Relaxed point defects in MoRu3 (P-6m2)

Each is one defect in a periodic cell, named by the atoms that it adds and removes. Nearby atoms may have rearranged, and its site needn't be the most stable one. Unless it was free, the lattice is the bulk crystal's, which may come from another functional.

Sb in place of one Mo atom (Mo11Ru36Sb), relaxed in r2SCAN:
48
Lattice="8.1855 4.7259 0 -8.1855 4.7259 0 27.285 0 8.6983" pbc="T T T"
Sb 0 0 0
Mo -4.052 2.339 0
Mo 4.052 2.339 0
Mo -1.352 2.404 0.005
Mo -5.427 4.695 0.005
Mo -2.729 4.726 0.018
Mo 0 4.773 0
Mo -1.406 7.079 0.005
Ru 5.466 1.576 2.217
Ru 8.19 1.58 2.235
Ru 1.367 3.928 2.206
Ru 4.1 3.946 2.206
Ru 12.273 3.946 2.217
Ru 2.718 6.304 2.206
Ru 5.458 6.295 2.235
Ru 10.908 6.303 2.235
Ru 6.817 8.656 2.217
Ru 6.801 3.922 2.296
Ru 9.574 3.928 2.296
Ru 8.182 6.327 2.296
Ru 9.556 2.367 4.349
Ru 12.285 2.367 4.335
Ru 17.729 2.367 4.349
Ru 13.643 4.726 4.349
Ru 16.364 4.73 4.335
Ru 19.1 4.726 4.32
Ru 12.278 7.081 4.335
Ru 13.643 9.444 4.349
Ru 15 2.367 4.363
Ru 8.186 4.726 4.378
Ru 10.921 4.73 4.363
Ru 15.007 7.081 4.363
Ru 17.711 3.928 6.402
Ru 20.484 3.922 6.402
Ru 19.103 6.327 6.402
Ru 19.095 1.58 6.464
Ru 21.819 1.576 6.481
Ru 15.012 3.946 6.481
Ru 23.185 3.946 6.492
Ru 25.918 3.928 6.492
Ru 16.377 6.303 6.464
Ru 21.827 6.295 6.464
Ru 24.567 6.304 6.492
Ru 20.468 8.656 6.481
Mo 28.638 2.404 8.693
Mo 30.014 4.726 8.681
Mo 32.712 4.695 8.693
Mo 28.691 7.079 8.693

Sb in place of one Ru atom (Mo12Ru35Sb), relaxed in r2SCAN:
48
Lattice="8.1855 4.7259 0 -8.1855 4.7259 0 27.285 0 8.6983" pbc="T T T"
Mo -1.346 2.374 0
Mo 4.087 2.367 0.015
Mo -5.457 4.705 0
Mo 0.006 4.729 0.015
Mo 2.729 4.726 0
Mo 8.186 4.726 0.028
Mo -1.383 7.099 0
Mo 4.092 7.082 0.015
Ru 6.785 3.918 2.145
Ru 9.586 3.917 2.145
Ru 8.186 6.343 2.145
Ru 5.45 1.565 2.22
Ru 8.186 1.574 2.227
Ru 1.367 3.944 2.219
Ru 4.086 3.937 2.219
Ru 12.291 3.937 2.22
Ru 2.733 6.296 2.219
Ru 5.456 6.302 2.227
Ru 10.915 6.302 2.227
Ru 6.816 8.675 2.22
Ru 12.276 2.364 4.349
Ru 17.77 2.409 4.348
Sb 8.186 4.726 4.349
Ru 16.371 4.723 4.349
Ru 19.1 4.726 4.341
Ru 21.771 4.733 4.348
Ru 17.757 7.036 4.348
Ru 12.281 7.09 4.349
Ru 14.972 2.409 4.35
Ru 10.971 4.733 4.35
Ru 13.643 4.726 4.357
Ru 14.985 7.036 4.35
Ru 19.1 1.576 6.471
Ru 21.824 1.57 6.479
Ru 15.004 3.944 6.479
Ru 17.741 3.949 6.478
Ru 20.451 3.937 6.478
Ru 16.371 6.3 6.471
Ru 19.106 6.291 6.478
Ru 21.827 6.302 6.471
Ru 20.47 8.663 6.479
Ru 23.156 3.917 6.553
Ru 25.957 3.918 6.553
Ru 24.556 6.343 6.553
Mo 28.655 2.367 8.684
Mo 24.557 4.726 8.67
Mo 32.736 4.729 8.684
Mo 28.65 7.082 8.684
